Relaxed structures from a DFT study of Mo((CH3)3CN)2(HN(CH3)2)N adsorbed on Mo/N-terminated β-Mo2N(001)

They can include metastable forms and reference structures, such as a clean host or a free molecule. Learned potentials proposed many of the starting structures, and made any amorphous part.

A slab (C10H25Mo109N58), relaxed in rev-vdW-DF2 with the first 108 atoms held:
202
Lattice="12.7318 0 0 0 12.7318 0 0 0 27.5" pbc="T T F"
Mo 2.132 0 6
Mo 6.376 0 6
Mo 10.62 0 6
Mo 2.132 4.244 6
Mo 6.376 4.244 6
Mo 10.62 4.244 6
Mo 2.132 8.488 6
Mo 6.376 8.488 6
Mo 10.62 8.488 6
N 0.01 0 6.094
N 4.254 0 6.094
N 8.498 0 6.094
N 0.01 4.244 6.094
N 4.254 4.244 6.094
N 8.498 4.244 6.094
N 0.01 8.488 6.094
N 4.254 8.488 6.094
N 8.498 8.488 6.094
Mo 0.01 2.122 6.189
Mo 4.254 2.122 6.189
Mo 8.498 2.122 6.189
Mo 0.01 6.366 6.189
Mo 4.254 6.366 6.189
Mo 8.498 6.366 6.189
Mo 0.01 10.61 6.189
Mo 4.254 10.61 6.189
Mo 8.498 10.61 6.189
Mo 2.132 2.122 7.997
Mo 6.376 2.122 7.997
Mo 10.62 2.122 7.997
Mo 2.132 6.366 7.997
Mo 6.376 6.366 7.997
Mo 10.62 6.366 7.997
Mo 2.132 10.61 7.997
Mo 6.376 10.61 7.997
Mo 10.62 10.61 7.997
N 2.132 0 8.091
N 6.376 0 8.091
N 10.62 0 8.091
N 2.132 4.244 8.091
N 6.376 4.244 8.091
N 10.62 4.244 8.091
N 2.132 8.488 8.091
N 6.376 8.488 8.091
N 10.62 8.488 8.091
Mo 0.01 0 8.185
Mo 4.254 0 8.185
Mo 8.498 0 8.185
Mo 0.01 4.244 8.185
Mo 4.254 4.244 8.185
Mo 8.498 4.244 8.185
Mo 0.01 8.488 8.185
Mo 4.254 8.488 8.185
Mo 8.498 8.488 8.185
Mo 0.01 2.122 9.993
Mo 4.254 2.122 9.993
Mo 8.498 2.122 9.993
Mo 0.01 6.366 9.993
Mo 4.254 6.366 9.993
Mo 8.498 6.366 9.993
Mo 0.01 10.61 9.993
Mo 4.254 10.61 9.993
Mo 8.498 10.61 9.993
N 2.132 2.122 10.088
N 6.376 2.122 10.088
N 10.62 2.122 10.088
N 2.132 6.366 10.088
N 6.376 6.366 10.088
N 10.62 6.366 10.088
N 2.132 10.61 10.088
N 6.376 10.61 10.088
N 10.62 10.61 10.088
Mo 2.132 0 10.182
Mo 6.376 0 10.182
Mo 10.62 0 10.182
Mo 2.132 4.244 10.182
Mo 6.376 4.244 10.182
Mo 10.62 4.244 10.182
Mo 2.132 8.488 10.182
Mo 6.376 8.488 10.182
Mo 10.62 8.488 10.182
Mo 0.01 0 11.99
Mo 4.254 0 11.99
Mo 8.498 0 11.99
Mo 0.01 4.244 11.99
Mo 4.254 4.244 11.99
Mo 8.498 4.244 11.99
Mo 0.01 8.488 11.99
Mo 4.254 8.488 11.99
Mo 8.498 8.488 11.99
N 0.01 2.122 12.084
N 4.254 2.122 12.084
N 8.498 2.122 12.084
N 0.01 6.366 12.084
N 4.254 6.366 12.084
N 8.498 6.366 12.084
N 0.01 10.61 12.084
N 4.254 10.61 12.084
N 8.498 10.61 12.084
Mo 2.132 2.122 12.178
Mo 6.376 2.122 12.178
Mo 10.62 2.122 12.178
Mo 2.132 6.366 12.178
Mo 6.376 6.366 12.178
Mo 10.62 6.366 12.178
Mo 2.132 10.61 12.178
Mo 6.376 10.61 12.178
Mo 10.62 10.61 12.178
N 0.012 4.237 14.037
N 0.013 8.475 14.048
N 4.25 8.5 14.047
N 8.492 8.499 14.037
N 4.249 12.728 14.043
Mo 2.126 0.004 14.075
N 8.495 0.003 14.056
Mo 10.646 0.013 14.145
Mo 2.138 4.24 14.136
N 4.255 4.249 14.058
Mo 6.374 4.235 14.146
N 8.497 4.243 14.057
Mo 10.617 4.207 14.141
Mo 2.108 8.486 14.136
Mo 10.622 8.473 14.059
N 0.011 12.721 14.076
Mo 0.016 6.382 14.25
Mo 8.498 6.365 14.248
Mo 6.367 8.497 14.153
Mo 8.434 10.608 14.235
Mo 12.726 10.628 14.241
Mo 6.371 12.716 14.153
Mo 0.008 2.132 14.254
Mo 4.251 2.128 14.258
Mo 8.529 2.118 14.259
Mo 4.224 6.381 14.264
Mo 4.291 10.616 14.255
Mo 10.594 6.335 15.942
Mo 4.339 0.027 16.042
Mo 2.128 2.133 15.96
Mo 6.391 2.126 15.964
Mo 10.605 2.117 15.976
Mo 0.002 4.295 16.017
Mo 6.378 6.345 15.961
Mo 2.131 6.374 15.972
Mo 8.443 8.468 16.035
Mo 6.42 10.61 15.96
Mo 10.708 10.552 16.039
Mo 8.51 12.726 16.049
Mo 4.258 4.259 16.051
Mo 8.498 4.265 16.053
N 10.537 8.378 16.134
Mo 4.266 8.49 16.064
Mo -0.001 8.623 16.11
Mo 0.001 0.008 16.236
N 2.218 0.065 16.166
Mo 2.172 10.638 16.169
N 6.377 4.237 16.309
N 10.62 4.222 16.304
N 2.13 4.273 16.283
N 2.129 8.442 16.261
N 6.359 8.476 16.315
N 6.426 12.729 16.339
N 10.608 12.725 16.284
N 11.948 9.899 17.531
H 1.395 2.699 17.924
H 4.814 9.356 17.997
H 11.729 2.712 18.174
N 2.296 10.61 18.233
N 0.097 0.238 18.285
Mo 0.428 11.063 18.303
H 4.754 11.761 18.319
H 3.471 8.268 18.638
H 2.438 1.393 18.676
C 1.607 2.095 18.838
C 4.148 9.109 18.859
C 0.32 1.344 19.223
C 11.853 2.301 19.197
C 3.351 10.37 19.226
H 10.066 10.674 19.267
C 4.291 11.581 19.311
H 10.923 1.781 19.472
H 1.913 2.836 19.594
H 3.741 12.484 19.614
H 11.373 8.645 19.663
H 4.835 8.793 19.661
H 11.994 3.157 19.877
H 10.614 12.228 19.927
H 5.117 11.411 20.022
C 10.549 11.153 20.131
N 11.907 10.58 20.278
C 11.806 9.129 20.549
H 2.109 9.21 20.583
C 2.722 10.122 20.608
H 1.338 0.122 20.724
C 0.505 0.841 20.667
H 0.071 8.708 20.723
H 2.09 10.971 20.91
H 12.317 0.374 21.046
H 9.938 10.973 21.033
H 12.363 11.028 21.08
H 0.743 1.681 21.337
H 11.166 8.93 21.427
H 3.502 9.993 21.375

A slab (C10H25Mo109N58), relaxed in rev-vdW-DF2 with the first 108 atoms held:
202
Lattice="12.7318 0 0 0 12.7318 0 0 0 27.5" pbc="T T F"
Mo 2.132 0 6
Mo 6.376 0 6
Mo 10.62 0 6
Mo 2.132 4.244 6
Mo 6.376 4.244 6
Mo 10.62 4.244 6
Mo 2.132 8.488 6
Mo 6.376 8.488 6
Mo 10.62 8.488 6
N 0.01 0 6.094
N 4.254 0 6.094
N 8.498 0 6.094
N 0.01 4.244 6.094
N 4.254 4.244 6.094
N 8.498 4.244 6.094
N 0.01 8.488 6.094
N 4.254 8.488 6.094
N 8.498 8.488 6.094
Mo 0.01 2.122 6.189
Mo 4.254 2.122 6.189
Mo 8.498 2.122 6.189
Mo 0.01 6.366 6.189
Mo 4.254 6.366 6.189
Mo 8.498 6.366 6.189
Mo 0.01 10.61 6.189
Mo 4.254 10.61 6.189
Mo 8.498 10.61 6.189
Mo 2.132 2.122 7.997
Mo 6.376 2.122 7.997
Mo 10.62 2.122 7.997
Mo 2.132 6.366 7.997
Mo 6.376 6.366 7.997
Mo 10.62 6.366 7.997
Mo 2.132 10.61 7.997
Mo 6.376 10.61 7.997
Mo 10.62 10.61 7.997
N 2.132 0 8.091
N 6.376 0 8.091
N 10.62 0 8.091
N 2.132 4.244 8.091
N 6.376 4.244 8.091
N 10.62 4.244 8.091
N 2.132 8.488 8.091
N 6.376 8.488 8.091
N 10.62 8.488 8.091
Mo 0.01 0 8.185
Mo 4.254 0 8.185
Mo 8.498 0 8.185
Mo 0.01 4.244 8.185
Mo 4.254 4.244 8.185
Mo 8.498 4.244 8.185
Mo 0.01 8.488 8.185
Mo 4.254 8.488 8.185
Mo 8.498 8.488 8.185
Mo 0.01 2.122 9.993
Mo 4.254 2.122 9.993
Mo 8.498 2.122 9.993
Mo 0.01 6.366 9.993
Mo 4.254 6.366 9.993
Mo 8.498 6.366 9.993
Mo 0.01 10.61 9.993
Mo 4.254 10.61 9.993
Mo 8.498 10.61 9.993
N 2.132 2.122 10.088
N 6.376 2.122 10.088
N 10.62 2.122 10.088
N 2.132 6.366 10.088
N 6.376 6.366 10.088
N 10.62 6.366 10.088
N 2.132 10.61 10.088
N 6.376 10.61 10.088
N 10.62 10.61 10.088
Mo 2.132 0 10.182
Mo 6.376 0 10.182
Mo 10.62 0 10.182
Mo 2.132 4.244 10.182
Mo 6.376 4.244 10.182
Mo 10.62 4.244 10.182
Mo 2.132 8.488 10.182
Mo 6.376 8.488 10.182
Mo 10.62 8.488 10.182
Mo 0.01 0 11.99
Mo 4.254 0 11.99
Mo 8.498 0 11.99
Mo 0.01 4.244 11.99
Mo 4.254 4.244 11.99
Mo 8.498 4.244 11.99
Mo 0.01 8.488 11.99
Mo 4.254 8.488 11.99
Mo 8.498 8.488 11.99
N 0.01 2.122 12.084
N 4.254 2.122 12.084
N 8.498 2.122 12.084
N 0.01 6.366 12.084
N 4.254 6.366 12.084
N 8.498 6.366 12.084
N 0.01 10.61 12.084
N 4.254 10.61 12.084
N 8.498 10.61 12.084
Mo 2.132 2.122 12.178
Mo 6.376 2.122 12.178
Mo 10.62 2.122 12.178
Mo 2.132 6.366 12.178
Mo 6.376 6.366 12.178
Mo 10.62 6.366 12.178
Mo 2.132 10.61 12.178
Mo 6.376 10.61 12.178
Mo 10.62 10.61 12.178
Mo 10.648 4.227 13.859
N 8.499 0.01 14.03
Mo 2.147 4.244 14.041
N 4.273 4.242 14.036
N 0.011 0.003 14.051
N 4.254 0.005 14.066
N 0.01 4.239 14.086
Mo 6.39 4.225 14.149
N 8.534 4.221 14.106
N 0.007 8.486 14.055
N 4.25 8.493 14.06
Mo 6.372 8.488 14.15
N 8.501 8.488 14.052
Mo 10.622 8.506 14.131
Mo 10.614 12.7 14.095
Mo 2.127 0.013 14.173
Mo 6.394 0.005 14.151
Mo 0.074 2.142 14.242
Mo 4.241 6.383 14.25
Mo 8.486 6.365 14.241
Mo 2.122 8.473 14.157
Mo 4.282 2.119 14.261
Mo 8.441 2.137 14.293
Mo 0.031 6.324 14.259
Mo 4.242 10.616 14.255
Mo 8.508 10.611 14.261
Mo 12.713 10.606 14.263
N 10.672 4.147 15.902
Mo 0.022 0.02 16.04
Mo 2.127 2.143 15.966
Mo 6.351 2.121 15.979
Mo 4.324 4.275 16.027
Mo 10.478 6.34 15.986
Mo 2.133 6.364 15.957
Mo 6.33 6.414 15.955
Mo 8.498 8.525 16.041
Mo 12.715 8.468 16.044
Mo 2.125 10.604 15.966
Mo 6.343 10.606 15.967
Mo 10.634 10.571 15.98
N 2.195 4.261 16.146
Mo 4.234 8.527 16.058
Mo 4.234 12.699 16.062
Mo 8.486 12.708 16.059
Mo 10.601 2.054 16.193
Mo 8.386 4.422 16.172
N 10.625 12.629 16.215
N 2.127 0.001 16.34
N 6.361 -0.001 16.302
Mo 0.036 4.229 16.302
N 2.112 8.487 16.319
N 6.371 8.494 16.32
N 10.604 8.469 16.32
N 6.352 4.259 16.367
N 9.383 5.513 17.543
Mo 10.791 4.094 17.96
H 2.492 2.888 18.113
H 9.055 12.265 18.087
N 10.309 2.184 18.163
H 7.926 0.998 18.299
N 0.048 4.243 18.277
H 2.573 5.376 18.334
H 11.449 12.529 18.685
C 8.711 0.366 18.753
H 1.157 1.939 18.9
C 1.858 2.778 19.022
C 9.892 1.238 19.214
H 10.509 7.105 19.189
C 1.086 4.088 19.308
C 2.051 5.287 19.304
H 1.515 6.229 19.495
C 11.097 0.35 19.57
H 8.481 5.863 19.641
H 12.099 6.417 19.581
H 8.247 12.561 19.596
H 2.563 2.54 19.834
H 11.926 0.966 19.95
C 11.069 6.527 19.936
H 2.829 5.17 20.077
N 10.422 5.196 20.066
H 8.525 2.568 20.245
H 10.821 12.347 20.344
C 9.425 1.98 20.471
C 9.018 5.412 20.485
H 12.459 3.166 20.749
C 0.507 3.943 20.728
H 8.544 4.461 20.744
H 10.214 2.648 20.846
H 10.905 4.687 20.811
H 11.055 7.069 20.898
H 0.102 4.896 21.099
H 9.178 1.264 21.268
H 1.301 3.643 21.428
H 8.972 6.085 21.359

A slab (C10H25Mo109N58), relaxed in rev-vdW-DF2 with the first 108 atoms held:
202
Lattice="12.7318 0 0 0 12.7318 0 0 0 27.5" pbc="T T F"
Mo 2.132 0 6
Mo 6.376 0 6
Mo 10.62 0 6
Mo 2.132 4.244 6
Mo 6.376 4.244 6
Mo 10.62 4.244 6
Mo 2.132 8.488 6
Mo 6.376 8.488 6
Mo 10.62 8.488 6
N 0.01 0 6.094
N 4.254 0 6.094
N 8.498 0 6.094
N 0.01 4.244 6.094
N 4.254 4.244 6.094
N 8.498 4.244 6.094
N 0.01 8.488 6.094
N 4.254 8.488 6.094
N 8.498 8.488 6.094
Mo 0.01 2.122 6.189
Mo 4.254 2.122 6.189
Mo 8.498 2.122 6.189
Mo 0.01 6.366 6.189
Mo 4.254 6.366 6.189
Mo 8.498 6.366 6.189
Mo 0.01 10.61 6.189
Mo 4.254 10.61 6.189
Mo 8.498 10.61 6.189
Mo 2.132 2.122 7.997
Mo 6.376 2.122 7.997
Mo 10.62 2.122 7.997
Mo 2.132 6.366 7.997
Mo 6.376 6.366 7.997
Mo 10.62 6.366 7.997
Mo 2.132 10.61 7.997
Mo 6.376 10.61 7.997
Mo 10.62 10.61 7.997
N 2.132 0 8.091
N 6.376 0 8.091
N 10.62 0 8.091
N 2.132 4.244 8.091
N 6.376 4.244 8.091
N 10.62 4.244 8.091
N 2.132 8.488 8.091
N 6.376 8.488 8.091
N 10.62 8.488 8.091
Mo 0.01 0 8.185
Mo 4.254 0 8.185
Mo 8.498 0 8.185
Mo 0.01 4.244 8.185
Mo 4.254 4.244 8.185
Mo 8.498 4.244 8.185
Mo 0.01 8.488 8.185
Mo 4.254 8.488 8.185
Mo 8.498 8.488 8.185
Mo 0.01 2.122 9.993
Mo 4.254 2.122 9.993
Mo 8.498 2.122 9.993
Mo 0.01 6.366 9.993
Mo 4.254 6.366 9.993
Mo 8.498 6.366 9.993
Mo 0.01 10.61 9.993
Mo 4.254 10.61 9.993
Mo 8.498 10.61 9.993
N 2.132 2.122 10.088
N 6.376 2.122 10.088
N 10.62 2.122 10.088
N 2.132 6.366 10.088
N 6.376 6.366 10.088
N 10.62 6.366 10.088
N 2.132 10.61 10.088
N 6.376 10.61 10.088
N 10.62 10.61 10.088
Mo 2.132 0 10.182
Mo 6.376 0 10.182
Mo 10.62 0 10.182
Mo 2.132 4.244 10.182
Mo 6.376 4.244 10.182
Mo 10.62 4.244 10.182
Mo 2.132 8.488 10.182
Mo 6.376 8.488 10.182
Mo 10.62 8.488 10.182
Mo 0.01 0 11.99
Mo 4.254 0 11.99
Mo 8.498 0 11.99
Mo 0.01 4.244 11.99
Mo 4.254 4.244 11.99
Mo 8.498 4.244 11.99
Mo 0.01 8.488 11.99
Mo 4.254 8.488 11.99
Mo 8.498 8.488 11.99
N 0.01 2.122 12.084
N 4.254 2.122 12.084
N 8.498 2.122 12.084
N 0.01 6.366 12.084
N 4.254 6.366 12.084
N 8.498 6.366 12.084
N 0.01 10.61 12.084
N 4.254 10.61 12.084
N 8.498 10.61 12.084
Mo 2.132 2.122 12.178
Mo 6.376 2.122 12.178
Mo 10.62 2.122 12.178
Mo 2.132 6.366 12.178
Mo 6.376 6.366 12.178
Mo 10.62 6.366 12.178
Mo 2.132 10.61 12.178
Mo 6.376 10.61 12.178
Mo 10.62 10.61 12.178
N 0.013 4.24 14.039
Mo 2.125 8.48 13.987
N 4.251 8.494 14.036
N 8.476 8.492 14.046
Mo 10.612 8.497 14.046
N 4.255 12.725 14.042
N 8.49 12.73 14.046
N 0.014 0 14.071
Mo 2.12 0.028 14.074
Mo 2.139 4.235 14.149
N 4.255 4.242 14.059
Mo 6.376 4.235 14.144
N 8.501 4.241 14.058
N 0.011 8.482 14.078
Mo 10.635 12.727 14.108
Mo 10.617 4.231 14.153
Mo 6.358 8.495 14.173
Mo 4.311 10.611 14.244
Mo 8.462 10.61 14.241
Mo 12.696 10.583 14.242
Mo 6.372 12.721 14.158
Mo 0.02 2.128 14.258
Mo 4.236 2.12 14.264
Mo 8.514 2.123 14.26
Mo 0.017 6.398 14.255
Mo 4.243 6.375 14.261
Mo 8.504 6.365 14.254
Mo 2.133 6.382 15.929
Mo 10.607 6.377 15.939
Mo 4.304 0.008 16.041
Mo 8.479 0.018 16.041
Mo 2.116 2.126 15.968
Mo 6.382 2.127 15.963
Mo 10.633 2.119 15.964
Mo 0.014 4.287 16.015
Mo 6.388 6.346 15.969
Mo 8.476 8.471 16.045
Mo 6.413 10.623 15.963
Mo 10.764 10.584 15.981
Mo 4.25 4.258 16.052
Mo 8.507 4.257 16.056
N 2.166 8.448 16.09
Mo 4.321 8.497 16.061
Mo 2.09 10.581 16.102
N 10.591 0.001 16.219
N 2.182 0.056 16.177
N 10.601 8.471 16.174
Mo 0.004 12.618 16.245
N 6.379 4.237 16.302
N 2.131 4.273 16.31
N 10.63 4.258 16.312
N 6.41 8.48 16.342
N 6.393 0.001 16.35
Mo 0.002 8.525 16.46
H 1.162 2.476 17.989
H 4.65 9.347 18.022
H 11.527 2.387 18.127
N 2.115 10.56 18.082
N 0.061 8.595 18.215
Mo 0.188 10.702 18.173
N 0.02 12.674 18.265
H 3.269 8.183 18.46
H 4.513 11.708 18.521
H 9.766 11.87 18.602
H 10.566 9.584 18.695
H 2.24 1.264 18.815
C 3.905 9.019 18.793
C 1.348 1.897 18.926
C 11.577 1.929 19.141
C 0.1 1.042 19.225
C 3.045 10.239 19.169
H 10.658 1.355 19.315
N 10.946 10.283 19.355
C 3.951 11.448 19.441
C 9.916 11.325 19.544
H 4.511 8.665 19.642
H 1.538 2.647 19.711
H 3.361 12.322 19.748
H 11.619 2.766 19.856
H 8.957 10.878 19.859
H 4.69 11.224 20.228
H 1.688 8.942 20.277
H 10.249 12.031 20.315
H 11.859 8.715 20.423
C 2.252 9.872 20.439
C 11.211 9.574 20.629
C 0.244 0.508 20.661
H 1.542 10.674 20.701
H 1.2 12.71 20.776
H 12.161 12.546 20.909
H 10.267 9.229 21.085
H 2.93 9.738 21.295
H 11.708 10.256 21.333
H 0.224 1.333 21.39

A slab (C10H25Mo109N58), relaxed in rev-vdW-DF2 with the first 108 atoms held:
202
Lattice="12.7318 0 0 0 12.7318 0 0 0 27.5" pbc="T T F"
Mo 2.132 0 6
Mo 6.376 0 6
Mo 10.62 0 6
Mo 2.132 4.244 6
Mo 6.376 4.244 6
Mo 10.62 4.244 6
Mo 2.132 8.488 6
Mo 6.376 8.488 6
Mo 10.62 8.488 6
N 0.01 0 6.094
N 4.254 0 6.094
N 8.498 0 6.094
N 0.01 4.244 6.094
N 4.254 4.244 6.094
N 8.498 4.244 6.094
N 0.01 8.488 6.094
N 4.254 8.488 6.094
N 8.498 8.488 6.094
Mo 0.01 2.122 6.189
Mo 4.254 2.122 6.189
Mo 8.498 2.122 6.189
Mo 0.01 6.366 6.189
Mo 4.254 6.366 6.189
Mo 8.498 6.366 6.189
Mo 0.01 10.61 6.189
Mo 4.254 10.61 6.189
Mo 8.498 10.61 6.189
Mo 2.132 2.122 7.997
Mo 6.376 2.122 7.997
Mo 10.62 2.122 7.997
Mo 2.132 6.366 7.997
Mo 6.376 6.366 7.997
Mo 10.62 6.366 7.997
Mo 2.132 10.61 7.997
Mo 6.376 10.61 7.997
Mo 10.62 10.61 7.997
N 2.132 0 8.091
N 6.376 0 8.091
N 10.62 0 8.091
N 2.132 4.244 8.091
N 6.376 4.244 8.091
N 10.62 4.244 8.091
N 2.132 8.488 8.091
N 6.376 8.488 8.091
N 10.62 8.488 8.091
Mo 0.01 0 8.185
Mo 4.254 0 8.185
Mo 8.498 0 8.185
Mo 0.01 4.244 8.185
Mo 4.254 4.244 8.185
Mo 8.498 4.244 8.185
Mo 0.01 8.488 8.185
Mo 4.254 8.488 8.185
Mo 8.498 8.488 8.185
Mo 0.01 2.122 9.993
Mo 4.254 2.122 9.993
Mo 8.498 2.122 9.993
Mo 0.01 6.366 9.993
Mo 4.254 6.366 9.993
Mo 8.498 6.366 9.993
Mo 0.01 10.61 9.993
Mo 4.254 10.61 9.993
Mo 8.498 10.61 9.993
N 2.132 2.122 10.088
N 6.376 2.122 10.088
N 10.62 2.122 10.088
N 2.132 6.366 10.088
N 6.376 6.366 10.088
N 10.62 6.366 10.088
N 2.132 10.61 10.088
N 6.376 10.61 10.088
N 10.62 10.61 10.088
Mo 2.132 0 10.182
Mo 6.376 0 10.182
Mo 10.62 0 10.182
Mo 2.132 4.244 10.182
Mo 6.376 4.244 10.182
Mo 10.62 4.244 10.182
Mo 2.132 8.488 10.182
Mo 6.376 8.488 10.182
Mo 10.62 8.488 10.182
Mo 0.01 0 11.99
Mo 4.254 0 11.99
Mo 8.498 0 11.99
Mo 0.01 4.244 11.99
Mo 4.254 4.244 11.99
Mo 8.498 4.244 11.99
Mo 0.01 8.488 11.99
Mo 4.254 8.488 11.99
Mo 8.498 8.488 11.99
N 0.01 2.122 12.084
N 4.254 2.122 12.084
N 8.498 2.122 12.084
N 0.01 6.366 12.084
N 4.254 6.366 12.084
N 8.498 6.366 12.084
N 0.01 10.61 12.084
N 4.254 10.61 12.084
N 8.498 10.61 12.084
Mo 2.132 2.122 12.178
Mo 6.376 2.122 12.178
Mo 10.62 2.122 12.178
Mo 2.132 6.366 12.178
Mo 6.376 6.366 12.178
Mo 10.62 6.366 12.178
Mo 2.132 10.61 12.178
Mo 6.376 10.61 12.178
Mo 10.62 10.61 12.178
Mo 2.103 4.248 13.879
N 0.008 -0.001 14.038
N 4.253 0.009 14.047
N 8.485 4.245 14.044
N 0.01 8.482 14.048
N 4.252 8.486 14.048
N 8.499 0.005 14.063
N 0.013 4.231 14.068
N 4.229 4.223 14.09
Mo 10.613 4.242 14.066
Mo 2.131 8.501 14.107
Mo 6.379 8.476 14.149
N 8.502 8.49 14.063
Mo 2.128 12.695 14.091
Mo 6.375 0.01 14.157
Mo 10.633 0.008 14.151
Mo 6.364 4.224 14.155
Mo 4.257 6.368 14.242
Mo 10.628 8.47 14.163
Mo 4.345 2.135 14.262
Mo 8.485 2.121 14.262
Mo 12.664 2.134 14.252
Mo 0.002 6.33 14.271
Mo 8.499 6.381 14.256
Mo 0.042 10.607 14.265
Mo 4.239 10.61 14.251
Mo 8.52 10.615 14.256
N 2.089 4.095 15.91
Mo 6.36 2.112 15.994
Mo 10.623 2.129 15.959
Mo 8.429 4.263 16.036
Mo 2.299 6.355 16.045
Mo 6.415 6.397 15.96
Mo 10.62 6.358 15.976
Mo 0.045 8.494 16.036
Mo 4.273 8.537 16.038
Mo 2.139 10.562 15.975
Mo 6.396 10.608 15.963
Mo 10.619 10.604 15.968
Mo 4.288 12.723 16.04
Mo 0.013 0.025 16.055
Mo 4.356 4.377 16.14
Mo 8.502 8.539 16.058
Mo 8.496 12.703 16.063
N 10.549 4.232 16.181
N 2.16 12.611 16.211
N 10.622 -0.001 16.308
Mo 2.114 2.03 16.29
Mo 12.701 4.271 16.262
N 2.155 8.458 16.304
N 6.382 8.489 16.325
N 10.639 8.495 16.307
N 6.388 12.729 16.339
N 6.397 4.246 16.378
N 3.339 5.51 17.539
Mo 1.954 4.058 17.953
H 10.178 5.795 18.018
H 0.645 12.302 18.133
N 2.045 2.054 18.248
N 0.047 4.561 18.234
H 11.592 6.949 18.341
H 3.082 12.197 18.446
H 12.424 1.022 18.732
H 10.398 3.412 18.669
C 10.949 6.151 18.75
C 0.491 0.301 18.964
C 1.809 1.039 19.294
H 4.939 4.288 19.28
C 11.807 4.978 19.255
C 2.975 0.039 19.381
H 3.924 0.558 19.58
C 10.904 3.773 19.579
H 3.762 6.348 19.645
H 10.343 6.592 19.557
H 4.198 2.725 19.684
H 0.159 12.401 19.804
H 11.499 2.947 19.995
C 4.316 3.762 20.016
N 2.999 4.444 20.076
H 2.804 12.045 20.193
H 10.133 4.053 20.315
H 0.348 6.363 20.336
C 12.496 5.454 20.538
C 3.229 5.854 20.466
H 0.878 2.481 20.646
H 2.277 6.367 20.624
C 1.619 1.67 20.688
H 2.447 3.995 20.811
H 0.428 4.677 20.941
H 4.824 3.79 20.997
H 2.569 2.045 21.09
H 11.749 5.693 21.309
H 1.253 0.911 21.395
H 3.827 5.91 21.392
